Relaxed structures from a DFT study of BHCl adsorbed on Mo(110)

They can include metastable forms and reference structures, such as a clean host or a free molecule. Learned potentials proposed many of the starting structures, and made any amorphous part.

A slab (BClHMo64), relaxed in rev-vdW-DF2 with the first 32 atoms held:
67
Lattice="10.9074 0 0 -3.6358 10.2836 0 0 0 22.5" pbc="T T F"
Mo 0 0 6
Mo 2.727 0 6
Mo 5.454 0 6
Mo 8.181 0 6
Mo -0.909 2.571 6
Mo 1.818 2.571 6
Mo 4.545 2.571 6
Mo 7.272 2.571 6
Mo -1.818 5.142 6
Mo 0.909 5.142 6
Mo 3.636 5.142 6
Mo 6.363 5.142 6
Mo -2.727 7.713 6
Mo 0 7.713 6
Mo 2.727 7.713 6
Mo 5.454 7.713 6
Mo 0.909 1.285 8.226
Mo 3.636 1.285 8.226
Mo 6.363 1.285 8.226
Mo 9.089 1.285 8.226
Mo 0 3.856 8.226
Mo 2.727 3.856 8.226
Mo 5.454 3.856 8.226
Mo 8.181 3.856 8.226
Mo -0.909 6.427 8.226
Mo 1.818 6.427 8.226
Mo 4.545 6.427 8.226
Mo 7.272 6.427 8.226
Mo -1.818 8.998 8.226
Mo 0.909 8.998 8.226
Mo 3.636 8.998 8.226
Mo 6.363 8.998 8.226
Mo 5.456 0.004 10.449
Mo -0.011 7.697 10.447
Mo 0 0.001 10.455
Mo 8.172 0.007 10.477
Mo -0.904 2.57 10.465
Mo 1.826 2.568 10.462
Mo 4.554 2.565 10.477
Mo 7.279 2.582 10.464
Mo -1.818 5.142 10.471
Mo 0.914 5.139 10.466
Mo 3.637 5.142 10.455
Mo 6.36 5.147 10.465
Mo 2.723 7.715 10.47
Mo 5.449 7.72 10.461
Mo 8.176 7.717 10.465
Mo -0.906 10.281 10.47
Mo 0.925 1.286 12.605
Mo 3.635 1.297 12.613
Mo 9.131 1.285 12.594
Mo 2.738 3.846 12.608
Mo 0.006 3.857 12.597
Mo 5.44 3.896 12.595
Mo 8.192 3.872 12.596
Mo -0.91 6.426 12.596
Mo 1.832 6.403 12.591
Mo 4.54 6.441 12.605
Mo 7.27 6.433 12.597
Mo -1.846 9.004 12.59
Mo 0.902 8.987 12.648
Mo 3.647 9.001 12.613
Mo 6.349 9.005 12.608
Mo 6.396 1.336 12.68
B 1.782 10.231 14.14
H 1.081 9.251 14.572
Cl 6.182 1.015 15.398

A slab (BClHMo64), relaxed in rev-vdW-DF2 with the first 32 atoms held:
67
Lattice="10.9074 0 0 -3.6358 10.2836 0 0 0 22.5" pbc="T T F"
Mo 0 0 6
Mo 2.727 0 6
Mo 5.454 0 6
Mo 8.181 0 6
Mo -0.909 2.571 6
Mo 1.818 2.571 6
Mo 4.545 2.571 6
Mo 7.272 2.571 6
Mo -1.818 5.142 6
Mo 0.909 5.142 6
Mo 3.636 5.142 6
Mo 6.363 5.142 6
Mo -2.727 7.713 6
Mo 0 7.713 6
Mo 2.727 7.713 6
Mo 5.454 7.713 6
Mo 0.909 1.285 8.226
Mo 3.636 1.285 8.226
Mo 6.363 1.285 8.226
Mo 9.089 1.285 8.226
Mo 0 3.856 8.226
Mo 2.727 3.856 8.226
Mo 5.454 3.856 8.226
Mo 8.181 3.856 8.226
Mo -0.909 6.427 8.226
Mo 1.818 6.427 8.226
Mo 4.545 6.427 8.226
Mo 7.272 6.427 8.226
Mo -1.818 8.998 8.226
Mo 0.909 8.998 8.226
Mo 3.636 8.998 8.226
Mo 6.363 8.998 8.226
Mo 6.352 5.126 10.447
Mo -2.724 7.717 10.448
Mo 2.734 0.011 10.465
Mo 5.459 -0.001 10.465
Mo -0.908 2.571 10.455
Mo 1.816 2.576 10.465
Mo 4.545 2.571 10.471
Mo 7.277 2.568 10.465
Mo 0.904 5.149 10.462
Mo 3.631 5.146 10.466
Mo 9.086 5.144 10.47
Mo -0.009 7.719 10.477
Mo 2.726 7.714 10.455
Mo 5.457 7.71 10.469
Mo -3.627 10.278 10.477
Mo 4.553 10.281 10.462
Mo 0.896 1.324 12.594
Mo 3.647 1.301 12.596
Mo 6.368 1.285 12.597
Mo 9.1 1.275 12.607
Mo 8.195 3.832 12.591
Mo -0.005 3.871 12.605
Mo 2.725 3.862 12.596
Mo 5.454 3.855 12.595
Mo -0.898 6.43 12.612
Mo 1.804 6.435 12.608
Mo 4.517 6.433 12.59
Mo 7.264 6.416 12.646
Mo 0.951 8.998 12.594
Mo 3.651 8.998 12.605
Mo 6.362 9.01 12.613
Mo -1.783 9.047 12.679
B 8.143 7.661 14.14
H 7.45 6.675 14.571
Cl -2.009 8.732 15.401

A slab (BClHMo64), relaxed in rev-vdW-DF2 with the first 32 atoms held:
67
Lattice="10.9074 0 0 -3.6358 10.2836 0 0 0 22.5" pbc="T T F"
Mo 0 0 6
Mo 2.727 0 6
Mo 5.454 0 6
Mo 8.181 0 6
Mo -0.909 2.571 6
Mo 1.818 2.571 6
Mo 4.545 2.571 6
Mo 7.272 2.571 6
Mo -1.818 5.142 6
Mo 0.909 5.142 6
Mo 3.636 5.142 6
Mo 6.363 5.142 6
Mo -2.727 7.713 6
Mo 0 7.713 6
Mo 2.727 7.713 6
Mo 5.454 7.713 6
Mo 0.909 1.285 8.226
Mo 3.636 1.285 8.226
Mo 6.363 1.285 8.226
Mo 9.089 1.285 8.226
Mo 0 3.856 8.226
Mo 2.727 3.856 8.226
Mo 5.454 3.856 8.226
Mo 8.181 3.856 8.226
Mo -0.909 6.427 8.226
Mo 1.818 6.427 8.226
Mo 4.545 6.427 8.226
Mo 7.272 6.427 8.226
Mo -1.818 8.998 8.226
Mo 0.909 8.998 8.226
Mo 3.636 8.998 8.226
Mo 6.363 8.998 8.226
Mo 4.548 2.574 10.448
Mo -0.92 10.268 10.447
Mo 5.45 0.002 10.47
Mo 8.176 0.007 10.462
Mo 10.903 0.004 10.465
Mo -0.909 2.572 10.455
Mo 1.822 2.568 10.47
Mo 7.263 2.577 10.477
Mo -1.813 5.141 10.465
Mo 0.917 5.139 10.462
Mo 3.645 5.136 10.477
Mo 6.37 5.152 10.465
Mo -2.727 7.713 10.471
Mo 0.005 7.71 10.466
Mo 2.728 7.713 10.455
Mo 5.451 7.717 10.465
Mo 0.88 1.291 12.591
Mo 3.628 1.273 12.646
Mo 6.373 1.289 12.613
Mo 9.076 1.292 12.607
Mo 0.015 3.856 12.605
Mo 2.725 3.868 12.612
Mo 8.222 3.856 12.594
Mo -0.903 6.427 12.597
Mo 1.829 6.416 12.608
Mo 7.283 6.443 12.596
Mo 4.531 6.466 12.594
Mo -1.819 8.998 12.596
Mo 0.923 8.974 12.591
Mo 3.631 9.012 12.605
Mo 6.361 9.003 12.597
Mo 5.488 3.905 12.68
B 4.511 2.515 14.14
H 3.811 1.535 14.572
Cl 5.27 3.583 15.401

A slab (BClHMo64), relaxed in rev-vdW-DF2 with the first 32 atoms held:
67
Lattice="10.9074 0 0 -3.6358 10.2836 0 0 0 22.5" pbc="T T F"
Mo 0 0 6
Mo 2.727 0 6
Mo 5.454 0 6
Mo 8.181 0 6
Mo -0.909 2.571 6
Mo 1.818 2.571 6
Mo 4.545 2.571 6
Mo 7.272 2.571 6
Mo -1.818 5.142 6
Mo 0.909 5.142 6
Mo 3.636 5.142 6
Mo 6.363 5.142 6
Mo -2.727 7.713 6
Mo 0 7.713 6
Mo 2.727 7.713 6
Mo 5.454 7.713 6
Mo 0.909 1.285 8.226
Mo 3.636 1.285 8.226
Mo 6.363 1.285 8.226
Mo 9.089 1.285 8.226
Mo 0 3.856 8.226
Mo 2.727 3.856 8.226
Mo 5.454 3.856 8.226
Mo 8.181 3.856 8.226
Mo -0.909 6.427 8.226
Mo 1.818 6.427 8.226
Mo 4.545 6.427 8.226
Mo 7.272 6.427 8.226
Mo -1.818 8.998 8.226
Mo 0.909 8.998 8.226
Mo 3.636 8.998 8.226
Mo 6.363 8.998 8.226
Mo 1.807 2.555 10.447
Mo 3.638 5.145 10.448
Mo 0 0 10.471
Mo 5.455 0 10.455
Mo 8.178 0.005 10.465
Mo 4.541 2.574 10.47
Mo 7.267 2.578 10.462
Mo 9.994 2.575 10.465
Mo -1.819 5.143 10.455
Mo 0.912 5.139 10.47
Mo 6.354 5.149 10.477
Mo -2.722 7.712 10.465
Mo 0.008 7.71 10.462
Mo 2.736 7.707 10.477
Mo 5.461 7.723 10.464
Mo -0.904 10.281 10.465
Mo 0.908 1.284 12.595
Mo 3.65 1.26 12.59
Mo 6.358 1.299 12.605
Mo 9.088 1.29 12.597
Mo 2.718 3.844 12.647
Mo -0.029 3.862 12.59
Mo 5.464 3.86 12.613
Mo 8.166 3.863 12.608
Mo -0.894 6.428 12.605
Mo 1.817 6.438 12.612
Mo 7.313 6.427 12.594
Mo -1.813 8.998 12.597
Mo 0.919 8.988 12.607
Mo 3.622 9.037 12.594
Mo 6.374 9.014 12.596
Mo 4.578 6.476 12.68
B 3.597 5.091 14.14
H 2.904 4.106 14.573
Cl 4.355 6.162 15.4

A slab (BClHMo64), relaxed in rev-vdW-DF2 with the first 32 atoms held:
67
Lattice="10.9074 0 0 -3.6358 10.2836 0 0 0 22.5" pbc="T T F"
Mo 0 0 6
Mo 2.727 0 6
Mo 5.454 0 6
Mo 8.181 0 6
Mo -0.909 2.571 6
Mo 1.818 2.571 6
Mo 4.545 2.571 6
Mo 7.272 2.571 6
Mo -1.818 5.142 6
Mo 0.909 5.142 6
Mo 3.636 5.142 6
Mo 6.363 5.142 6
Mo -2.727 7.713 6
Mo 0 7.713 6
Mo 2.727 7.713 6
Mo 5.454 7.713 6
Mo 0.909 1.285 8.226
Mo 3.636 1.285 8.226
Mo 6.363 1.285 8.226
Mo 9.089 1.285 8.226
Mo 0 3.856 8.226
Mo 2.727 3.856 8.226
Mo 5.454 3.856 8.226
Mo 8.181 3.856 8.226
Mo -0.909 6.427 8.226
Mo 1.818 6.427 8.226
Mo 4.545 6.427 8.226
Mo 7.272 6.427 8.226
Mo -1.818 8.998 8.226
Mo 0.909 8.998 8.226
Mo 3.636 8.998 8.226
Mo 6.363 8.998 8.226
Mo 5.488 0.025 10.423
Mo 9.081 5.122 10.445
Mo 2.736 0.003 10.473
Mo -0.903 2.565 10.462
Mo 1.819 2.571 10.451
Mo 4.54 2.572 10.466
Mo 7.279 2.582 10.466
Mo 0.907 5.148 10.477
Mo 6.359 5.146 10.466
Mo 3.622 5.153 10.47
Mo -2.72 7.706 10.47
Mo -0.004 7.711 10.468
Mo 2.725 7.717 10.467
Mo 5.452 7.715 10.459
Mo -3.627 10.28 10.465
Mo 4.552 10.282 10.461
Mo 0.918 1.288 12.62
Mo 3.621 1.308 12.605
Mo 6.363 1.281 12.585
Mo 9.081 1.288 12.594
Mo 0.006 3.803 12.576
Mo 2.718 3.861 12.608
Mo 5.462 3.85 12.602
Mo 8.173 3.855 12.594
Mo -0.939 6.408 12.614
Mo 4.516 6.436 12.605
Mo 7.259 6.425 12.595
Mo 0.966 9.045 12.568
Mo 3.654 9.001 12.617
Mo 6.354 8.989 12.614
Mo 1.849 6.39 12.686
Mo -1.896 9.042 12.703
B -0.366 8.171 14.078
H -1.393 8.716 14.612
Cl 0.169 6.592 14.95
